Relaxed structures from a DFT study of the Σ83 (119)[1-10] symmetric tilt grain boundary in fluorite CoSi2

They can include metastable forms and reference structures, such as a clean host or a free molecule. Learned potentials proposed many of the starting structures, and made any amorphous part.

One form of the boundary (48 Co and 96 Si atoms), relaxed in r2SCAN:
144
Lattice="3.7587 0 0 1.8793 17.1215 0 0 0 28.6325" pbc="T T T"
Co 3.759 17.062 0.087
Si 1.879 9.512 0.206
Co 1.879 3.891 0.763
Si 3.759 11.211 0.775
Si 1.879 13.001 0.801
Si 3.759 14.91 1
Co 1.879 7.487 1.279
Si 1.879 16.92 1.353
Si 1.879 1.713 1.616
Co 1.879 10.913 2.034
Si 3.759 3.715 2.099
Co 1.879 14.768 2.291
Si 1.879 5.451 2.485
Si 3.759 7.215 2.553
Co 3.759 1.586 2.886
Si 1.879 8.884 3.148
Si 3.759 10.604 3.326
Si 1.879 12.743 3.392
Si 3.759 14.583 3.582
Si 1.879 16.563 3.761
Co 3.759 5.358 3.936
Si 1.879 1.334 4.14
Co 3.759 8.47 4.493
Si 3.759 3.109 4.653
Co 3.759 12.426 4.657
Co 3.759 16.42 5.104
Si 1.879 4.912 5.332
Si 3.759 6.614 5.908
Si 1.879 8.46 5.921
Si 3.759 10.392 5.913
Co 1.879 2.651 5.985
Si 1.879 12.239 5.985
Si 3.759 14.203 6.025
Si 1.879 16.046 6.124
Si 1.879 0.424 7.243
Si 3.759 2.632 7.236
Co 1.879 6.468 7.248
Co 1.879 10.316 7.282
Co 1.879 14.104 7.271
Si 1.879 16.049 8.393
Co 1.879 2.585 8.486
Si 3.759 14.194 8.514
Si 3.759 6.624 8.584
Si 1.879 8.458 8.64
Si 1.879 12.241 8.576
Si 3.759 10.398 8.665
Si 1.879 4.868 9.08
Co 3.759 16.427 9.402
Si 3.759 3.056 9.809
Co 3.759 12.422 9.898
Co 3.759 8.48 10.07
Si 1.879 1.327 10.38
Co 3.759 5.289 10.473
Si 1.879 16.582 10.748
Si 3.759 14.586 10.941
Si 1.879 12.714 11.178
Si 3.759 10.63 11.291
Si 1.879 8.855 11.485
Co 3.759 1.601 11.636
Si 1.879 5.375 11.797
Si 3.759 7.122 11.907
Co 1.879 14.792 12.208
Si 3.759 3.722 12.395
Co 1.879 10.901 12.596
Si 1.879 1.823 12.884
Co 1.879 7.217 13.214
Si 1.879 16.93 13.158
Si 3.759 14.993 13.498
Co 1.879 4.076 13.712
Si 1.879 13.027 13.722
Si 3.759 11.222 13.932
Si 1.879 9.353 14.26
Co 1.879 0.06 14.403
Si 3.759 7.61 14.522
Si 3.759 4.121 15.117
Si 1.879 5.91 15.091
Co 3.759 13.23 15.079
Si 1.879 2.212 15.316
Co 3.759 9.635 15.596
Si 3.759 0.201 15.669
Si 3.759 15.408 15.932
Co 3.759 6.208 16.35
Si 1.879 13.406 16.415
Co 3.759 2.353 16.607
Si 3.759 11.671 16.801
Si 1.879 9.906 16.869
Co 1.879 15.535 17.202
Si 3.759 8.238 17.464
Si 1.879 6.517 17.642
Si 3.759 4.379 17.708
Si 1.879 2.539 17.898
Si 3.759 0.558 18.078
Co 1.879 11.763 18.252
Si 3.759 15.787 18.456
Co 1.879 8.651 18.809
Co 1.879 4.696 18.974
Si 1.879 14.013 18.969
Co 1.879 0.701 19.421
Si 3.759 12.209 19.648
Si 1.879 6.73 20.23
Si 3.759 8.662 20.237
Si 1.879 10.507 20.224
Si 1.879 2.918 20.341
Si 3.759 4.882 20.301
Co 3.759 14.471 20.302
Si 3.759 1.076 20.44
Co 3.759 3.017 21.587
Co 3.759 6.806 21.598
Co 3.759 10.653 21.564
Si 1.879 14.49 21.552
Si 3.759 16.698 21.559
Si 3.759 1.073 22.71
Si 1.879 2.928 22.83
Co 3.759 14.536 22.802
Si 3.759 4.88 22.892
Si 1.879 10.498 22.901
Si 1.879 6.724 22.981
Si 3.759 8.664 22.957
Si 3.759 12.253 23.396
Co 1.879 0.695 23.718
Si 1.879 14.066 24.125
Co 1.879 4.699 24.214
Co 1.879 8.641 24.386
Si 3.759 15.795 24.696
Co 1.879 11.832 24.789
Si 3.759 0.539 25.064
Si 1.879 2.536 25.258
Si 3.759 4.408 25.494
Si 1.879 6.492 25.607
Si 3.759 8.266 25.801
Co 1.879 15.52 25.952
Si 3.759 11.746 26.113
Si 1.879 9.999 26.223
Co 3.759 2.329 26.524
Si 1.879 13.4 26.711
Co 3.759 6.22 26.912
Si 3.759 15.299 27.2
Si 3.759 0.192 27.474
Co 3.759 9.905 27.531
Si 1.879 2.128 27.814
Si 3.759 4.095 28.038
Co 3.759 13.046 28.029
Si 1.879 5.899 28.248
Si 3.759 7.768 28.577

One form of the boundary (48 Co and 96 Si atoms), relaxed in r2SCAN:
144
Lattice="3.7587 0 0 1.8793 17.1215 0 0 0 28.4545" pbc="T T T"
Si 3.759 5.775 0.255
Co 3.759 15.252 0.305
Si 1.879 7.616 0.571
Si 3.759 9.536 0.788
Co 1.879 1.892 0.883
Si 1.879 11.364 1.033
Si 3.759 13.184 1.319
Co 1.879 5.549 1.579
Si 1.879 15.067 1.621
Si 3.759 16.927 1.888
Co 1.879 9.315 2.094
Si 3.759 1.67 2.162
Si 1.879 3.477 2.557
Co 1.879 12.996 2.677
Si 3.759 5.325 2.869
Si 1.879 7.244 3.161
Co 1.879 16.771 3.211
Si 3.759 9.094 3.389
Si 1.879 10.93 3.717
Co 3.759 3.169 3.902
Si 3.759 12.805 3.979
Si 1.879 14.701 4.192
Co 3.759 7.077 4.462
Si 3.759 16.555 4.481
Si 3.759 1.122 4.986
Co 3.759 10.673 5.039
Si 1.879 2.886 5.146
Si 3.759 4.991 5.331
Co 3.759 14.602 5.596
Si 1.879 6.831 5.817
Si 3.759 8.615 6.191
Co 1.879 0.747 6.423
Si 1.879 10.405 6.361
Co 1.879 4.635 6.537
Si 3.759 12.386 6.477
Si 1.879 14.213 6.636
Co 1.879 8.395 7.622
Si 3.759 0.848 7.733
Si 1.879 2.685 7.747
Co 1.879 12.206 7.748
Si 3.759 4.385 7.76
Si 3.759 15.677 7.849
Si 1.879 14.12 8.927
Co 1.879 0.73 9.017
Co 1.879 4.636 9.012
Si 3.759 8.536 8.961
Si 1.879 10.337 9.031
Si 3.759 12.232 9.037
Si 1.879 6.877 9.548
Co 3.759 14.427 9.978
Si 3.759 5.126 10.149
Si 1.879 2.827 10.315
Co 3.759 10.39 10.411
Si 3.759 1.101 10.477
Co 3.759 7.284 10.918
Si 3.759 16.482 10.932
Si 1.879 14.642 11.318
Co 3.759 3.235 11.526
Si 3.759 12.652 11.513
Si 1.879 10.825 11.773
Co 1.879 16.742 12.218
Si 1.879 7.272 12.322
Si 3.759 9.093 12.276
Si 3.759 5.392 12.596
Co 1.879 12.899 12.782
Si 1.879 3.49 12.903
Si 3.759 1.668 13.237
Co 1.879 9.285 13.497
Si 3.759 16.905 13.53
Si 1.879 15.019 13.807
Co 1.879 5.568 13.882
Si 3.759 13.158 14.125
Co 1.879 1.87 14.532
Si 1.879 11.346 14.482
Si 3.759 9.506 14.798
Si 1.879 7.585 15.016
Co 3.759 15.23 15.11
Si 3.759 5.757 15.26
Si 1.879 3.938 15.546
Si 3.759 2.054 15.849
Co 3.759 11.573 15.806
Si 1.879 0.194 16.115
Co 3.759 7.807 16.321
Si 1.879 15.452 16.389
Si 3.759 13.644 16.784
Co 3.759 4.126 16.904
Si 1.879 11.797 17.097
Co 3.759 0.351 17.438
Si 3.759 9.877 17.388
Si 1.879 8.027 17.617
Si 3.759 6.191 17.944
Co 1.879 13.952 18.129
Si 1.879 4.316 18.206
Si 3.759 2.42 18.419
Si 1.879 0.566 18.708
Co 1.879 10.045 18.69
Si 1.879 16 19.213
Co 1.879 6.448 19.266
Si 3.759 14.236 19.373
Si 1.879 12.131 19.558
Co 1.879 2.519 19.823
Si 3.759 10.29 20.045
Si 1.879 8.507 20.418
Si 3.759 6.716 20.588
Si 1.879 4.735 20.704
Co 3.759 16.374 20.65
Co 3.759 12.486 20.764
Si 3.759 2.909 20.864
Co 3.759 8.726 21.849
Co 3.759 4.915 21.976
Si 1.879 12.736 21.988
Si 3.759 14.437 21.975
Si 1.879 16.274 21.96
Si 1.879 1.444 22.077
Si 3.759 3.002 23.154
Si 1.879 8.585 23.188
Co 3.759 12.485 23.239
Co 3.759 16.392 23.244
Si 1.879 4.89 23.264
Si 3.759 6.785 23.259
Si 3.759 10.245 23.776
Co 1.879 2.694 24.205
Si 1.879 11.996 24.376
Si 3.759 14.295 24.542
Co 1.879 6.731 24.638
Si 1.879 16.02 24.704
Co 1.879 9.838 25.145
Si 1.879 0.639 25.159
Si 3.759 2.479 25.545
Si 1.879 4.469 25.74
Co 1.879 13.887 25.753
Si 3.759 6.296 26
Co 3.759 0.379 26.445
Si 1.879 8.029 26.504
Si 3.759 9.85 26.549
Si 1.879 11.73 26.823
Co 3.759 4.222 27.009
Si 3.759 13.632 27.13
Si 1.879 15.454 27.464
Co 3.759 7.837 27.724
Si 1.879 0.217 27.757
Si 3.759 2.102 28.034
Co 3.759 11.553 28.109
Si 1.879 3.963 28.352

One form of the boundary (46 Co and 92 Si atoms), relaxed in r2SCAN:
138
Lattice="3.7587 0 0 1.8793 17.1215 0 0 0 27.2774" pbc="T T T"
Co 1.879 0.006 0.005
Si 3.759 7.651 0.001
Si 1.879 9.512 0.334
Si 3.759 11.401 0.552
Co 1.879 3.72 0.694
Si 1.879 13.221 0.751
Si 3.759 15.055 0.999
Co 1.879 7.429 1.295
Si 1.879 16.925 1.289
Si 1.879 1.624 1.67
Co 1.879 11.191 1.903
Si 3.759 3.476 2
Si 1.879 5.366 2.32
Co 1.879 14.912 2.337
Si 3.759 7.229 2.594
Si 1.879 9.085 2.902
Co 3.759 1.312 3.02
Si 3.759 10.993 3.19
Si 1.879 12.886 3.394
Co 3.759 5.198 3.63
Si 3.759 14.705 3.605
Si 1.879 16.392 4.116
Co 3.759 8.844 4.213
Si 1.879 1.029 4.269
Si 3.759 3.109 4.473
Co 3.759 12.811 4.815
Si 1.879 4.961 4.984
Si 3.759 6.765 5.341
Si 1.879 8.56 5.534
Co 3.759 15.993 5.554
Co 1.879 2.756 5.685
Si 3.759 10.557 5.659
Si 1.879 12.386 5.837
Co 1.879 6.547 6.772
Si 1.879 0.81 6.885
Si 3.759 2.512 6.902
Co 1.879 10.358 6.92
Si 1.879 16.114 6.877
Si 3.759 13.821 7.071
Si 3.759 6.689 8.109
Si 1.879 12.251 8.122
Co 1.879 2.772 8.156
Si 1.879 8.482 8.198
Si 3.759 10.367 8.213
Co 3.759 15.987 8.163
Si 1.879 5.025 8.689
Co 3.759 12.546 9.168
Si 3.759 3.286 9.283
Si 1.879 0.955 9.451
Co 3.759 8.528 9.584
Si 1.879 16.353 9.625
Co 3.759 5.436 10.058
Si 3.759 14.612 10.089
Si 1.879 12.772 10.504
Co 3.759 1.385 10.648
Si 3.759 10.784 10.699
Si 1.879 8.967 10.952
Si 3.759 7.224 11.444
Co 1.879 14.871 11.377
Si 1.879 5.415 11.465
Si 3.759 3.542 11.73
Si 1.879 1.635 12.026
Co 1.879 11.046 11.971
Si 1.879 16.927 12.35
Co 1.879 7.407 12.664
Si 3.759 15.027 12.698
Co 1.879 3.717 13.019
Si 1.879 13.17 13.008
Si 3.759 11.325 13.314
Si 1.879 9.47 13.64
Co 3.759 17.116 13.644
Si 3.759 7.609 13.973
Si 1.879 5.721 14.191
Co 3.759 13.401 14.333
Si 3.759 3.901 14.39
Si 1.879 2.066 14.638
Si 3.759 0.197 14.928
Co 3.759 9.693 14.934
Si 3.759 15.498 15.309
Co 3.759 5.93 15.542
Si 1.879 13.645 15.638
Co 3.759 2.209 15.976
Si 3.759 11.755 15.959
Si 1.879 9.892 16.232
Si 3.759 8.037 16.541
Co 1.879 15.81 16.659
Si 1.879 6.128 16.828
Si 3.759 4.235 17.033
Si 1.879 2.417 17.244
Co 1.879 11.924 17.268
Si 3.759 0.73 17.755
Co 1.879 8.278 17.852
Si 3.759 16.092 17.908
Si 1.879 14.012 18.112
Co 1.879 4.31 18.454
Si 3.759 12.161 18.623
Si 1.879 10.357 18.979
Co 1.879 1.128 19.193
Si 3.759 8.562 19.172
Si 1.879 6.565 19.298
Co 3.759 14.366 19.324
Si 3.759 4.736 19.476
Co 3.759 10.575 20.411
Si 3.759 1.007 20.516
Si 1.879 14.609 20.54
Si 3.759 16.312 20.523
Co 3.759 6.763 20.559
Si 1.879 3.3 20.71
Si 1.879 10.432 21.748
Co 1.879 1.134 21.802
Si 3.759 4.87 21.761
Si 3.759 8.639 21.837
Co 3.759 14.349 21.795
Si 1.879 6.755 21.852
Si 3.759 12.097 22.328
Co 1.879 4.575 22.806
Si 1.879 13.836 22.921
Si 3.759 16.167 23.089
Co 1.879 8.594 23.222
Si 3.759 0.768 23.264
Si 1.879 2.51 23.728
Co 1.879 11.686 23.697
Si 3.759 4.349 24.143
Si 1.879 6.337 24.338
Co 1.879 15.736 24.286
Si 3.759 8.155 24.59
Co 3.759 2.25 25.016
Si 1.879 9.897 25.083
Si 3.759 11.706 25.104
Si 1.879 13.58 25.369
Co 3.759 6.075 25.61
Si 3.759 15.486 25.665
Si 3.759 0.194 25.989
Si 1.879 2.095 26.337
Co 3.759 9.714 26.303
Si 3.759 3.952 26.646
Co 3.759 13.405 26.658
Si 1.879 5.796 26.953

One form of the boundary (48 Co and 96 Si atoms), relaxed in r2SCAN:
144
Lattice="3.7587 0 0 1.8793 17.1215 0 0 0 28.2262" pbc="T T T"
Co 3.759 14.924 0.187
Si 3.759 5.523 0.311
Si 1.879 7.352 0.485
Co 1.879 1.592 0.711
Si 3.759 9.092 0.983
Si 1.879 10.838 1.124
Si 3.759 12.887 1.258
Si 1.879 14.726 1.467
Si 3.759 16.637 1.719
Co 1.879 5.465 1.766
Si 3.759 1.362 1.987
Si 1.879 3.174 2.384
Co 1.879 8.663 2.372
Co 1.879 12.611 2.556
Si 3.759 5.123 2.99
Co 1.879 16.486 3.027
Co 3.759 2.879 3.683
Si 1.879 6.771 3.734
Si 1.879 10.581 3.718
Si 3.759 8.578 3.759
Si 3.759 12.474 3.856
Si 1.879 14.407 3.928
Si 3.759 16.339 4.347
Si 3.759 0.832 4.812
Si 1.879 2.62 4.962
Co 3.759 10.452 5.055
Co 3.759 6.523 5.191
Si 3.759 4.245 5.292
Co 3.759 14.346 5.268
Co 1.879 0.736 6.232
Si 1.879 13.944 6.308
Si 1.879 10.466 6.418
Si 3.759 12.266 6.419
Si 3.759 8.611 6.487
Si 1.879 6.82 6.656
Co 1.879 16.091 6.778
Si 1.879 3.214 7.339
Si 3.759 5.206 7.31
Si 3.759 1.039 7.706
Co 1.879 12.355 7.722
Co 1.879 8.718 7.88
Si 3.759 16.279 8.101
Co 1.879 5.187 8.453
Si 1.879 14.532 8.623
Co 1.879 1.491 8.825
Si 3.759 12.633 8.957
Si 1.879 10.667 9.173
Si 3.759 8.938 9.254
Si 1.879 7.177 9.615
Co 3.759 14.775 9.833
Si 3.759 5.342 9.869
Si 1.879 3.493 10.086
Si 3.759 1.638 10.303
Co 3.759 10.946 10.457
Si 3.759 16.938 10.608
Co 3.759 7.347 10.925
Si 1.879 14.909 11.143
Co 3.759 3.677 11.41
Si 3.759 13.065 11.45
Si 1.879 11.181 11.754
Co 1.879 17.107 11.903
Si 3.759 9.342 12.047
Si 1.879 7.55 12.234
Si 3.759 5.718 12.561
Si 1.879 3.923 12.765
Co 1.879 13.231 12.783
Si 3.759 2.009 12.987
Si 1.879 0.133 13.253
Co 1.879 9.547 13.363
Si 1.879 15.43 13.546
Co 1.879 6.004 13.922
Si 3.759 13.356 14.076
Co 1.879 2.197 14.3
Si 1.879 11.598 14.424
Si 3.759 9.769 14.598
Co 3.759 15.53 14.824
Si 1.879 8.03 15.096
Si 3.759 6.283 15.237
Si 1.879 4.235 15.371
Si 3.759 2.395 15.581
Si 1.879 0.485 15.832
Co 3.759 11.657 15.88
Si 1.879 15.76 16.1
Co 3.759 8.459 16.485
Si 3.759 13.947 16.497
Co 3.759 4.511 16.669
Co 3.759 0.635 17.14
Si 1.879 11.998 17.103
Si 3.759 6.54 17.831
Si 3.759 10.351 17.847
Co 1.879 14.243 17.796
Si 1.879 8.543 17.873
Si 3.759 2.715 18.041
Si 1.879 4.648 17.969
Si 1.879 0.783 18.46
Si 1.879 16.289 18.926
Si 3.759 14.501 19.075
Co 1.879 6.67 19.168
Co 1.879 10.599 19.305
Co 1.879 2.776 19.381
Si 1.879 12.876 19.405
Co 3.759 16.386 20.345
Si 3.759 3.178 20.421
Si 1.879 4.856 20.532
Si 3.759 6.655 20.532
Si 1.879 8.51 20.601
Si 3.759 10.302 20.769
Co 3.759 1.031 20.891
Si 1.879 11.915 21.423
Si 3.759 13.907 21.452
Co 3.759 4.766 21.835
Si 1.879 16.083 21.82
Co 3.759 8.403 21.993
Si 1.879 0.842 22.214
Co 3.759 11.935 22.566
Si 3.759 2.59 22.736
Co 3.759 15.63 22.938
Si 1.879 4.488 23.07
Si 3.759 6.454 23.286
Si 1.879 8.183 23.367
Si 3.759 9.945 23.728
Co 1.879 2.347 23.946
Si 1.879 11.779 23.982
Si 3.759 13.628 24.199
Si 1.879 15.483 24.416
Co 1.879 6.176 24.57
Si 1.879 0.184 24.721
Co 1.879 9.775 25.038
Si 3.759 2.213 25.256
Co 1.879 13.445 25.523
Si 1.879 4.056 25.563
Si 3.759 5.94 25.867
Co 3.759 0.015 26.016
Si 1.879 7.78 26.16
Si 3.759 9.572 26.348
Si 1.879 11.403 26.674
Co 3.759 3.89 26.896
Si 3.759 13.198 26.878
Si 1.879 15.113 27.1
Si 3.759 16.988 27.366
Co 3.759 7.575 27.476
Si 3.759 1.691 27.659
Co 3.759 11.118 28.035
Si 1.879 3.765 28.19

One form of the boundary (46 Co and 92 Si atoms), relaxed in r2SCAN:
138
Lattice="3.7587 0 0 1.8793 17.1215 0 0 0 27.2774" pbc="T T T"
Co 1.879 0.006 0.075
Si 3.759 7.651 0.07
Si 1.879 9.512 0.403
Si 3.759 11.401 0.621
Co 1.879 3.72 0.763
Si 1.879 13.221 0.821
Si 3.759 15.055 1.069
Co 1.879 7.428 1.364
Si 1.879 16.925 1.359
Si 1.879 1.623 1.739
Co 1.879 11.191 1.972
Si 3.759 3.476 2.069
Si 1.879 5.366 2.389
Co 1.879 14.912 2.407
Si 3.759 7.229 2.663
Si 1.879 9.085 2.971
Co 3.759 1.311 3.09
Si 3.759 10.993 3.259
Si 1.879 12.886 3.463
Co 3.759 5.197 3.699
Si 3.759 14.704 3.674
Si 1.879 16.391 4.185
Si 1.879 1.029 4.338
Co 3.759 8.844 4.282
Si 3.759 3.109 4.542
Co 3.759 12.811 4.884
Si 1.879 4.961 5.054
Si 3.759 6.764 5.41
Si 1.879 8.56 5.603
Co 3.759 15.992 5.624
Si 3.759 10.556 5.728
Co 1.879 2.755 5.754
Si 1.879 12.385 5.906
Co 1.879 6.546 6.841
Si 1.879 16.114 6.947
Si 1.879 0.809 6.954
Si 3.759 2.512 6.971
Co 1.879 10.358 6.989
Si 3.759 13.821 7.14
Co 1.879 2.772 8.225
Si 3.759 6.689 8.178
Si 1.879 12.251 8.191
Co 3.759 15.987 8.233
Si 1.879 8.482 8.267
Si 3.759 10.367 8.282
Si 1.879 5.025 8.758
Co 3.759 12.547 9.236
Si 3.759 3.286 9.352
Si 1.879 0.955 9.52
Co 3.759 8.528 9.653
Si 1.879 16.354 9.695
Co 3.759 5.436 10.128
Si 3.759 14.612 10.159
Si 1.879 12.773 10.573
Co 3.759 1.385 10.717
Si 3.759 10.785 10.768
Si 1.879 8.967 11.021
Co 1.879 14.871 11.446
Si 1.879 5.415 11.534
Si 3.759 7.224 11.513
Si 3.759 3.542 11.799
Co 1.879 11.047 12.04
Si 1.879 1.635 12.095
Si 1.879 16.928 12.419
Co 1.879 7.408 12.733
Si 3.759 15.027 12.768
Co 1.879 3.717 13.088
Si 1.879 13.17 13.077
Si 3.759 11.326 13.383
Si 1.879 9.471 13.709
Co 3.759 17.116 13.713
Si 3.759 7.61 14.042
Si 1.879 5.721 14.26
Co 3.759 13.402 14.402
Si 3.759 3.901 14.459
Si 1.879 2.066 14.707
Si 3.759 0.197 14.997
Co 3.759 9.693 15.003
Si 3.759 15.498 15.378
Co 3.759 5.931 15.611
Si 1.879 13.645 15.708
Co 3.759 2.21 16.045
Si 3.759 11.755 16.028
Si 1.879 9.893 16.301
Si 3.759 8.037 16.61
Co 1.879 15.81 16.728
Si 1.879 6.129 16.897
Si 3.759 4.236 17.102
Si 1.879 2.417 17.313
Co 1.879 11.924 17.338
Si 3.759 0.73 17.824
Co 1.879 8.278 17.921
Si 3.759 16.093 17.977
Si 1.879 14.012 18.181
Co 1.879 4.311 18.522
Si 3.759 12.161 18.693
Si 1.879 10.357 19.048
Si 3.759 8.562 19.241
Co 1.879 1.129 19.262
Si 1.879 6.565 19.367
Co 3.759 14.366 19.393
Si 3.759 4.736 19.545
Co 3.759 10.575 20.48
Si 3.759 1.008 20.586
Co 3.759 6.763 20.628
Si 1.879 14.609 20.61
Si 3.759 16.312 20.593
Si 1.879 3.3 20.778
Si 3.759 4.87 21.83
Si 1.879 10.432 21.817
Co 1.879 1.134 21.871
Si 1.879 6.755 21.921
Si 3.759 8.639 21.906
Co 3.759 14.349 21.864
Si 3.759 12.097 22.397
Co 1.879 4.575 22.875
Si 1.879 13.835 22.99
Si 3.759 16.167 23.158
Si 3.759 0.768 23.333
Co 1.879 8.594 23.291
Si 1.879 2.51 23.797
Co 1.879 11.686 23.766
Si 3.759 4.349 24.212
Si 1.879 6.337 24.406
Co 1.879 15.736 24.355
Si 3.759 8.154 24.659
Co 3.759 2.25 25.085
Si 1.879 9.897 25.152
Si 3.759 11.706 25.173
Si 1.879 13.579 25.438
Co 3.759 6.075 25.679
Si 3.759 15.486 25.734
Si 3.759 0.194 26.058
Si 1.879 2.094 26.406
Co 3.759 9.714 26.372
Si 3.759 3.952 26.715
Co 3.759 13.404 26.727
Si 1.879 5.796 27.022

One form of the boundary (48 Co and 96 Si atoms), relaxed in r2SCAN:
144
Lattice="3.7587 0 0 1.8793 17.1215 0 0 0 28.3959" pbc="T T T"
Co 4.698 14.288 0.175
Si 2.819 6.558 0.299
Co 2.819 0.843 0.554
Si 0.94 8.458 0.582
Si 2.819 10.348 0.893
Si 4.698 12.209 1.167
Co 2.819 4.427 1.295
Si 2.819 14.118 1.486
Si 4.698 15.956 1.729
Si 0.94 0.626 1.767
Co 2.819 8.275 1.903
Si 2.819 2.353 2.302
Co 2.819 12.021 2.511
Si 0.94 4.163 2.561
Si 2.819 6.168 2.802
Co 2.819 15.925 3.12
Si 0.94 8.045 3.218
Si 2.819 9.912 3.508
Co 0.94 1.868 3.652
Si 4.698 11.761 3.77
Si 2.819 13.762 4.02
Co 0.94 5.905 4.105
Si 4.698 15.533 4.442
Co 4.698 9.687 4.91
Si 2.819 1.784 4.998
Si 0.94 3.751 5.013
Si 0.94 0.028 5.081
Si 2.819 5.758 5.311
Co 4.698 13.451 5.31
Si 0.94 7.491 5.808
Si 2.819 9.43 6.097
Co 2.819 3.617 6.283
Si 4.698 11.397 6.393
Si 2.819 12.954 6.421
Co 4.698 16.889 6.41
Co 2.819 7.436 7.138
Si 0.94 3.697 7.584
Si 2.819 5.305 7.64
Co 4.698 9.315 7.606
Si 2.819 1.776 7.669
Si 2.819 17.106 7.835
Si 4.698 15.333 8.15
Co 0.94 5.873 8.643
Si 2.819 13.36 8.661
Si 4.698 11.387 8.866
Co 0.94 1.997 9.009
Si 2.819 9.572 9.059
Si 0.94 7.908 9.543
Co 2.819 15.426 9.461
Si 2.819 6.029 9.991
Si 0.94 4.079 10.145
Co 2.819 11.654 10.112
Si 2.819 2.256 10.332
Si 0.94 0.349 10.587
Si 4.698 15.663 10.834
Co 2.819 8.124 10.872
Si 2.819 13.777 11.163
Co 2.819 4.295 11.443
Si 4.698 11.906 11.491
Co 2.819 0.595 11.895
Si 2.819 10.15 11.888
Si 0.94 8.265 12.196
Co 4.698 13.989 12.44
Si 2.819 6.4 12.481
Si 0.94 4.502 12.768
Si 2.819 2.629 13.024
Si 0.94 0.828 13.204
Co 4.698 10.346 13.187
Si 4.698 16.051 13.446
Co 0.94 6.58 13.773
Si 2.819 14.219 13.767
Si 4.698 12.42 14.151
Co 0.94 2.834 14.373
Si 2.819 10.563 14.497
Si 4.698 8.663 14.78
Co 2.819 16.278 14.752
Si 2.819 6.773 15.091
Si 0.94 4.913 15.364
Co 2.819 12.694 15.493
Si 2.819 3.004 15.684
Si 0.94 1.165 15.927
Si 4.698 16.495 15.965
Co 2.819 8.846 16.101
Si 2.819 14.769 16.5
Co 2.819 5.101 16.709
Si 4.698 12.959 16.759
Si 2.819 10.953 17
Co 2.819 1.196 17.318
Si 4.698 9.077 17.416
Si 2.819 7.21 17.706
Co 4.698 15.254 17.85
Si 0.94 5.36 17.968
Si 2.819 3.359 18.218
Co 4.698 11.217 18.303
Si 0.94 1.589 18.639
Co 0.94 7.435 19.108
Si 4.698 13.37 19.21
Si 2.819 15.338 19.196
Si 4.698 17.094 19.279
Co 0.94 3.671 19.508
Si 2.819 11.363 19.509
Si 4.698 9.63 20.006
Si 2.819 7.692 20.295
Co 2.819 13.504 20.481
Co 0.94 0.233 20.608
Si 2.819 4.168 20.619
Si 0.94 5.724 20.59
Co 2.819 9.685 21.336
Co 0.94 7.806 21.804
Si 2.819 11.817 21.838
Si 4.698 13.424 21.782
Si 2.819 15.345 21.867
Si 2.819 0.016 22.033
Si 0.94 1.788 22.348
Co 4.698 11.248 22.841
Si 2.819 3.762 22.859
Si 0.94 5.735 23.064
Co 4.698 15.125 23.207
Si 2.819 7.55 23.256
Co 2.819 1.695 23.659
Si 4.698 9.214 23.741
Si 2.819 11.093 24.189
Co 2.819 5.468 24.31
Si 4.698 13.042 24.343
Si 2.819 14.866 24.53
Si 4.698 16.772 24.785
Si 0.94 1.458 25.032
Co 2.819 8.998 25.07
Si 2.819 3.345 25.361
Co 2.819 12.826 25.641
Si 0.94 5.216 25.689
Si 2.819 6.971 26.086
Co 2.819 16.526 26.093
Si 4.698 8.857 26.394
Co 0.94 3.132 26.638
Si 2.819 10.722 26.679
Si 4.698 12.62 26.966
Si 2.819 14.492 27.222
Co 0.94 6.775 27.385
Si 4.698 16.294 27.402
Si 0.94 1.07 27.644
Si 2.819 2.903 27.964
Co 4.698 10.541 27.971
Si 0.94 4.701 28.349
